Relaxed surfaces of Pt3Bi4Te2 (P31m)

Miller indices refer to the conventional cell with roughly a = 7.2 Å, c = 5.7 Å. A slab's termination, or an adsorbate's site, needn't be the most stable one. Unless it was free, the lattice is the bulk crystal's, which may come from another functional.

A (0001) slab (8 Bi, 6 Pt and 4 Te atoms), relaxed in RPBE with the first 6 atoms held:
18
Lattice="7.0702 0 0 -3.5351 6.123 0 0 0 22.8247" pbc="T T F"
Bi 0 0 10.132
Te 3.535 2.041 10.084
Te 0 4.082 10.084
Bi 4.802 0 12.693
Bi 1.134 1.964 12.693
Bi -2.401 4.159 12.693
Bi 4.839 0 7.142
Bi 1.116 1.933 7.142
Bi -2.419 4.19 7.142
Pt 2.423 0 8.695
Pt -1.212 2.099 8.695
Pt 2.323 4.024 8.695
Pt 2.398 0 14.262
Pt -1.199 2.077 14.262
Pt 2.336 4.046 14.262
Bi 0 0 15.638
Te 3.535 2.041 15.598
Te 0 4.082 15.598

A (0001) slab (8 Bi, 6 Pt and 4 Te atoms), relaxed in RPBE with the first 9 atoms held:
18
Lattice="7.0702 0 0 -3.5351 6.123 0 0 0 22.8247" pbc="T T F"
Bi 4.839 0 5.892
Bi 1.116 1.933 5.892
Bi -2.419 4.19 5.892
Pt 2.423 0 7.445
Pt -1.212 2.099 7.445
Pt 2.323 4.024 7.445
Te 3.535 2.041 8.834
Te 0 4.082 8.834
Bi 0 0 8.882
Bi 4.855 0 11.857
Bi 1.108 1.919 11.857
Bi -2.427 4.204 11.857
Pt 2.414 0 13.421
Pt -1.207 2.091 13.421
Pt 2.328 4.032 13.421
Bi 0 0 14.767
Te 3.535 2.041 14.753
Te 0 4.082 14.753

A (0001) slab with H added as an adsorbate (8 Bi, 1 H, 6 Pt and 4 Te atoms), relaxed in RPBE with the first 9 atoms held:
19
Lattice="7.0702 0 0 -3.5351 6.123 0 0 0 22.8247" pbc="T T F"
Bi 0 0 5.936
Te 3.535 2.041 5.977
Te 0 4.082 5.977
Pt 2.398 0 7.313
Pt -1.199 2.077 7.313
Pt 2.336 4.046 7.313
Bi 4.802 0 8.882
Bi 1.134 1.964 8.882
Bi -2.401 4.159 8.882
Bi 0.029 0 11.898
Te 3.598 2.034 12.081
Te 0.063 4.089 12.081
Pt 2.364 0 13.369
Pt -1.115 2.051 13.411
Pt 2.42 4.072 13.411
Bi 1.163 1.914 14.959
Bi -2.372 4.209 14.959
Bi 5.117 0 15.086
H 6.846 0 16.092
